Relaxed surfaces of Mo2MnSi2 (P4/mbm)

Miller indices refer to the conventional cell with roughly a = 6.3 Å, c = 3.3 Å. A slab's termination, or an adsorbate's site, needn't be the most stable one. Unless it was free, the lattice is the bulk crystal's, which may come from another functional.

A (211) slab with C added as an adsorbate (1 C, 16 Mn, 32 Mo and 32 Si atoms, net moment 0.6 μB), relaxed in r2SCAN with the first 41 atoms held:
81
Lattice="9.3136 0 0 -4.496 13.7534 0 0 0 23.3389" pbc="T T F"
Mn 1.598 0.618 6.291
Si 4.093 3.155 6.744
Si 0.712 13.588 6.741
Si -1.671 6.677 6.77
Si -2.793 10.067 6.778
Mo 3.177 13.162 7.043
Si 8.73 1.778 7.072
Mo 0.763 6.232 7.096
Si 1.844 8.637 7.139
Si -3.894 12.123 7.148
Mn -1.029 4.237 7.191
Si 3.023 5.221 7.182
Mn 1.385 11.145 7.186
Mo 5.533 5.284 7.273
Mo 3.914 10.101 7.316
Mo -1.382 12.252 7.285
Mo 1.539 3.147 7.357
Mo 6.149 2.034 7.676
Mo -0.742 8.901 7.669
Mn 3.611 1.182 8.245
Mn 6.002 8.038 8.17
Mo 3.288 7.126 8.916
Mo 0.905 0.277 9.003
Si -0.319 10.894 9.04
Si 7.718 0.646 9.1
Si 6.606 4.011 9.05
Si 0.804 7.525 9.114
Mo 4.047 3.852 9.346
Mo -1.337 6.196 9.337
Mn 3.802 11.899 9.297
Mo 1.063 13.085 9.324
Mn 1.393 5.024 9.351
Mo -2.875 10.721 9.354
Si 4.367 9.399 9.533
Si 1.949 2.556 9.611
Si 5.419 6.017 9.606
Mo -0.598 2.879 9.704
Mo 1.82 9.758 9.658
Si -1.494 12.879 9.654
Mn 6.026 1.965 10.419
Mn -0.886 8.849 10.42
Mo 3.315 1.055 11.179
Si -0.277 4.8 11.24
Mo 5.728 7.932 11.151
Si 3.179 8.282 11.234
Si 2.127 11.678 11.198
Si 0.766 1.413 11.301
Mn 3.732 5.769 11.445
Mo 8.003 0.093 11.49
Mo 6.474 4.623 11.511
Mo 1.117 6.956 11.5
Mo -0.424 11.492 11.511
Mn -3.172 12.677 11.536
Si 4.338 3.283 11.718
Si -2.579 10.178 11.725
Si -1.46 6.803 11.787
Mo 4.239 10.55 11.825
Si 0.958 13.677 11.796
Mo 1.855 3.685 11.912
Mn -0.858 2.78 12.664
Mn 1.56 9.64 12.724
Mo 5.881 1.917 13.166
Mo -1.04 8.791 13.151
Mo 1.218 0.722 13.521
Mo 3.68 7.626 13.485
Mo -0.373 5.537 13.581
Si 2.133 5.575 13.617
Mo 2.011 12.326 13.566
Mn -0.752 13.445 13.644
Si 3.288 2.187 13.7
Mo 4.39 4.573 13.736
Mn 6.224 6.576 13.695
Si 5.752 9.044 13.747
Si 4.517 12.473 13.717
Mo -2.577 11.423 13.787
Si 7.925 0.771 14.068
Si 6.831 4.129 14.075
Si -0.132 11.023 14.081
Si 0.952 7.645 14.183
C 2.396 8.783 14.47
Mn 3.642 10.252 14.53

A (211) slab with O added as an adsorbate (16 Mn, 32 Mo, 1 O and 32 Si atoms, net moment 0.9 μB), relaxed in r2SCAN with the first 41 atoms held:
81
Lattice="9.3136 0 0 -4.496 13.7534 0 0 0 23.3389" pbc="T T F"
Mn 1.598 0.618 6.291
Si 4.093 3.155 6.744
Si 0.712 13.588 6.741
Si -1.671 6.677 6.77
Si -2.793 10.067 6.778
Mo 3.177 13.162 7.043
Si 8.73 1.778 7.072
Mo 0.763 6.232 7.096
Si 1.844 8.637 7.139
Si -3.894 12.123 7.148
Mn -1.029 4.237 7.191
Si 3.023 5.221 7.182
Mn 1.385 11.145 7.186
Mo 5.533 5.284 7.273
Mo 3.914 10.101 7.316
Mo -1.382 12.252 7.285
Mo 1.539 3.147 7.357
Mo 6.149 2.034 7.676
Mo -0.742 8.901 7.669
Mn 3.611 1.182 8.245
Mn 6.002 8.038 8.17
Mo 3.288 7.126 8.916
Mo 0.905 0.277 9.003
Si -0.319 10.894 9.04
Si 7.718 0.646 9.1
Si 6.606 4.011 9.05
Si 0.804 7.525 9.114
Mo 4.047 3.852 9.346
Mo -1.337 6.196 9.337
Mn 3.802 11.899 9.297
Mo 1.063 13.085 9.324
Mn 1.393 5.024 9.351
Mo -2.875 10.721 9.354
Si 4.367 9.399 9.533
Si 1.949 2.556 9.611
Si 5.419 6.017 9.606
Mo -0.598 2.879 9.704
Mo 1.82 9.758 9.658
Si -1.494 12.879 9.654
Mn 6.026 1.965 10.419
Mn -0.886 8.849 10.42
Mo 5.732 7.933 11.137
Mo 3.316 1.052 11.188
Si -0.285 4.795 11.236
Si 3.187 8.244 11.222
Si 2.133 11.696 11.178
Si 0.791 1.403 11.313
Mo 8.028 0.111 11.497
Mo 6.479 4.624 11.504
Mn 3.745 5.786 11.485
Mo 1.074 6.967 11.499
Mo -0.433 11.491 11.525
Mn -3.167 12.654 11.516
Si 4.346 3.295 11.72
Si -2.576 10.167 11.723
Si -1.47 6.808 11.794
Mo 4.241 10.523 11.834
Si 0.96 13.679 11.803
Mo 1.841 3.673 11.932
Mn 1.504 9.621 12.532
Mn -0.835 2.768 12.687
Mo 5.889 1.91 13.185
Mo -1.049 8.81 13.176
Mo 3.596 7.674 13.483
Mo 1.243 0.586 13.591
Mo -0.391 5.537 13.569
Mo 2.002 12.305 13.551
Si 4.445 12.386 13.589
Si 3.308 2.229 13.662
Mo 4.38 4.598 13.743
Si 2.115 5.604 13.654
Mn 6.167 6.605 13.656
Mn -0.614 13.459 13.747
Si 5.7 9.076 13.781
Mo -2.529 11.496 13.836
Si 7.947 0.736 14.087
Si 6.81 4.139 14.067
Si 1.041 7.68 14.09
Si -0.007 10.929 14.113
Mn 3.427 10.158 14.566
O -2.153 13.205 14.858

A (211) slab with O added as an adsorbate (16 Mn, 32 Mo, 1 O and 32 Si atoms, net moment 1.6 μB), relaxed in r2SCAN with the first 41 atoms held:
81
Lattice="9.3136 0 0 -4.496 13.7534 0 0 0 23.3389" pbc="T T F"
Mn 1.598 0.618 6.291
Si 4.093 3.155 6.744
Si 0.712 13.588 6.741
Si -1.671 6.677 6.77
Si -2.793 10.067 6.778
Mo 3.177 13.162 7.043
Si 8.73 1.778 7.072
Mo 0.763 6.232 7.096
Si 1.844 8.637 7.139
Si -3.894 12.123 7.148
Mn -1.029 4.237 7.191
Si 3.023 5.221 7.182
Mn 1.385 11.145 7.186
Mo 5.533 5.284 7.273
Mo 3.914 10.101 7.316
Mo -1.382 12.252 7.285
Mo 1.539 3.147 7.357
Mo 6.149 2.034 7.676
Mo -0.742 8.901 7.669
Mn 3.611 1.182 8.245
Mn 6.002 8.038 8.17
Mo 3.288 7.126 8.916
Mo 0.905 0.277 9.003
Si -0.319 10.894 9.04
Si 7.718 0.646 9.1
Si 6.606 4.011 9.05
Si 0.804 7.525 9.114
Mo 4.047 3.852 9.346
Mo -1.337 6.196 9.337
Mn 3.802 11.899 9.297
Mo 1.063 13.085 9.324
Mn 1.393 5.024 9.351
Mo -2.875 10.721 9.354
Si 4.367 9.399 9.533
Si 1.949 2.556 9.611
Si 5.419 6.017 9.606
Mo -0.598 2.879 9.704
Mo 1.82 9.758 9.658
Si -1.494 12.879 9.654
Mn 6.026 1.965 10.419
Mn -0.886 8.849 10.42
Mo 3.316 1.055 11.181
Si -0.272 4.801 11.246
Mo 5.726 7.923 11.158
Si 3.199 8.258 11.249
Si 2.135 11.702 11.176
Si 0.771 1.411 11.308
Mo 8.014 0.092 11.485
Mo 6.482 4.622 11.507
Mn 3.739 5.767 11.456
Mo 1.105 6.978 11.514
Mo -0.444 11.51 11.505
Mn -3.174 12.668 11.538
Si 4.343 3.28 11.719
Si -2.585 10.175 11.729
Si -1.458 6.804 11.79
Mo 4.231 10.543 11.839
Si 0.958 13.679 11.795
Mo 1.857 3.682 11.917
Mn 1.45 9.651 12.48
Mn -0.855 2.775 12.677
Mo 5.887 1.911 13.173
Mo -1.026 8.787 13.171
Mo 1.219 0.681 13.526
Mo 3.716 7.537 13.483
Mo -0.373 5.553 13.591
Si 2.117 5.553 13.633
Mo 2.012 12.31 13.551
Mn -0.741 13.413 13.646
Si 3.286 2.166 13.697
Mo 4.389 4.572 13.73
Mn 6.196 6.568 13.651
Si 5.725 9.044 13.728
Si 4.511 12.408 13.728
Mo -2.539 11.406 13.794
Si 7.935 0.732 14.059
Si 6.824 4.137 14.073
Si 0.969 7.684 14.142
Si -0.071 10.969 14.1
Mn 3.441 10.126 14.552
O 2.338 8.42 14.838

A (211) slab with O added as an adsorbate (16 Mn, 32 Mo, 1 O and 32 Si atoms, net moment 1.4 μB), relaxed in r2SCAN with the first 41 atoms held:
81
Lattice="9.3136 0 0 -4.496 13.7534 0 0 0 23.3389" pbc="T T F"
Mn 1.598 0.618 6.291
Si 4.093 3.155 6.744
Si 0.712 13.588 6.741
Si -1.671 6.677 6.77
Si -2.793 10.067 6.778
Mo 3.177 13.162 7.043
Si 8.73 1.778 7.072
Mo 0.763 6.232 7.096
Si 1.844 8.637 7.139
Si -3.894 12.123 7.148
Mn -1.029 4.237 7.191
Si 3.023 5.221 7.182
Mn 1.385 11.145 7.186
Mo 5.533 5.284 7.273
Mo 3.914 10.101 7.316
Mo -1.382 12.252 7.285
Mo 1.539 3.147 7.357
Mo 6.149 2.034 7.676
Mo -0.742 8.901 7.669
Mn 3.611 1.182 8.245
Mn 6.002 8.038 8.17
Mo 3.288 7.126 8.916
Mo 0.905 0.277 9.003
Si -0.319 10.894 9.04
Si 7.718 0.646 9.1
Si 6.606 4.011 9.05
Si 0.804 7.525 9.114
Mo 4.047 3.852 9.346
Mo -1.337 6.196 9.337
Mn 3.802 11.899 9.297
Mo 1.063 13.085 9.324
Mn 1.393 5.024 9.351
Mo -2.875 10.721 9.354
Si 4.367 9.399 9.533
Si 1.949 2.556 9.611
Si 5.419 6.017 9.606
Mo -0.598 2.879 9.704
Mo 1.82 9.758 9.658
Si -1.494 12.879 9.654
Mn 6.026 1.965 10.419
Mn -0.886 8.849 10.42
Mo 5.738 7.93 11.13
Mo 3.304 1.061 11.231
Si -0.267 4.793 11.237
Si 3.191 8.251 11.224
Si 2.132 11.689 11.188
Si 0.762 1.402 11.314
Mo 7.991 0.089 11.476
Mo 6.49 4.627 11.499
Mn 3.745 5.79 11.476
Mo 1.092 6.961 11.494
Mo -0.421 11.487 11.527
Mn -3.163 12.66 11.544
Si 4.358 3.307 11.7
Si -2.58 10.157 11.731
Si -1.46 6.802 11.786
Mo 4.227 10.521 11.838
Si 0.945 13.673 11.806
Mo 1.868 3.672 11.954
Mn 1.524 9.624 12.577
Mn -0.85 2.776 12.676
Mo 5.904 1.929 13.145
Mo -1.01 8.775 13.166
Mo 3.603 7.649 13.475
Mo 1.162 0.684 13.556
Mo -0.386 5.529 13.569
Mo 2.001 12.32 13.559
Si 4.523 12.426 13.642
Si 3.4 2.277 13.726
Mo 4.392 4.593 13.737
Si 2.121 5.592 13.661
Mn 6.192 6.59 13.653
Mn -0.751 13.395 13.72
Si 5.71 9.028 13.763
Mo -2.535 11.371 13.778
Si 7.923 0.732 14.043
Si 6.817 4.142 14.063
Si 1.053 7.659 14.097
Si -0.06 10.951 14.11
Mn 3.513 10.184 14.542
O 2.774 1.075 14.754

A (211) slab (16 Mn, 32 Mo and 32 Si atoms, net moment 1 μB), relaxed in r2SCAN with the first 41 atoms held:
80
Lattice="9.3136 0 0 -4.496 13.7534 0 0 0 23.3389" pbc="T T F"
Mn 1.598 0.618 6.291
Si 4.093 3.155 6.744
Si 0.712 13.588 6.741
Si -1.671 6.677 6.77
Si -2.793 10.067 6.778
Mo 3.177 13.162 7.043
Si 8.73 1.778 7.072
Mo 0.763 6.232 7.096
Si 1.844 8.637 7.139
Si -3.894 12.123 7.148
Mn -1.029 4.237 7.191
Si 3.023 5.221 7.182
Mn 1.385 11.145 7.186
Mo 5.533 5.284 7.273
Mo 3.914 10.101 7.316
Mo -1.382 12.252 7.285
Mo 1.539 3.147 7.357
Mo 6.149 2.034 7.676
Mo -0.742 8.901 7.669
Mn 3.611 1.182 8.245
Mn 6.002 8.038 8.17
Mo 3.288 7.126 8.916
Mo 0.905 0.277 9.003
Si -0.319 10.894 9.04
Si 7.718 0.646 9.1
Si 6.606 4.011 9.05
Si 0.804 7.525 9.114
Mo 4.047 3.852 9.346
Mo -1.337 6.196 9.337
Mn 3.802 11.899 9.297
Mo 1.063 13.085 9.324
Mn 1.393 5.024 9.351
Mo -2.875 10.721 9.354
Si 4.367 9.399 9.533
Si 1.949 2.556 9.611
Si 5.419 6.017 9.606
Mo -0.598 2.879 9.704
Mo 1.82 9.758 9.658
Si -1.494 12.879 9.654
Mn 6.026 1.965 10.419
Mn -0.886 8.849 10.42
Mo 5.739 7.935 11.134
Mo 3.321 1.056 11.181
Si -0.278 4.797 11.234
Si 3.191 8.258 11.227
Si 2.138 11.689 11.185
Si 0.773 1.414 11.306
Mo 8.014 0.094 11.485
Mo 6.477 4.618 11.502
Mn 3.748 5.791 11.489
Mo 1.09 6.964 11.493
Mo -0.417 11.482 11.515
Mn -3.158 12.669 11.542
Si 4.336 3.29 11.725
Si -2.578 10.17 11.739
Si -1.467 6.804 11.789
Mo 4.235 10.536 11.835
Si 0.962 13.673 11.799
Mo 1.852 3.687 11.924
Mn 1.53 9.632 12.594
Mn -0.862 2.776 12.668
Mo 5.884 1.913 13.169
Mo -1.008 8.781 13.163
Mo 1.225 0.714 13.523
Mo 3.6 7.669 13.482
Mo -0.393 5.53 13.566
Mn 6.167 6.576 13.648
Mo 2.026 12.313 13.554
Si 3.297 2.175 13.701
Mo 4.376 4.581 13.743
Si 2.117 5.594 13.656
Si 4.539 12.445 13.691
Mn -0.74 13.422 13.654
Si 5.725 9.037 13.766
Mo -2.533 11.405 13.796
Si 7.933 0.746 14.061
Si 6.811 4.137 14.068
Si 1.047 7.659 14.095
Si -0.068 10.98 14.099
Mn 3.543 10.196 14.547
